Relaxed crystal structures

ScSi2 (I41/amd), relaxed in r2SCAN:
{"group": "I4_1/amd", "origin": 2, "cell": {"a": 3.695, "c": 29.663}, "sites": [["Sc", "8e", 0, 0.25, 0.0519], ["Si", "4a", 0, 0.75, 0.125], ["Si", "4b", 0, 0.25, 0.375], ["Si", "8e", 0, 0.25, 0.2253]]}
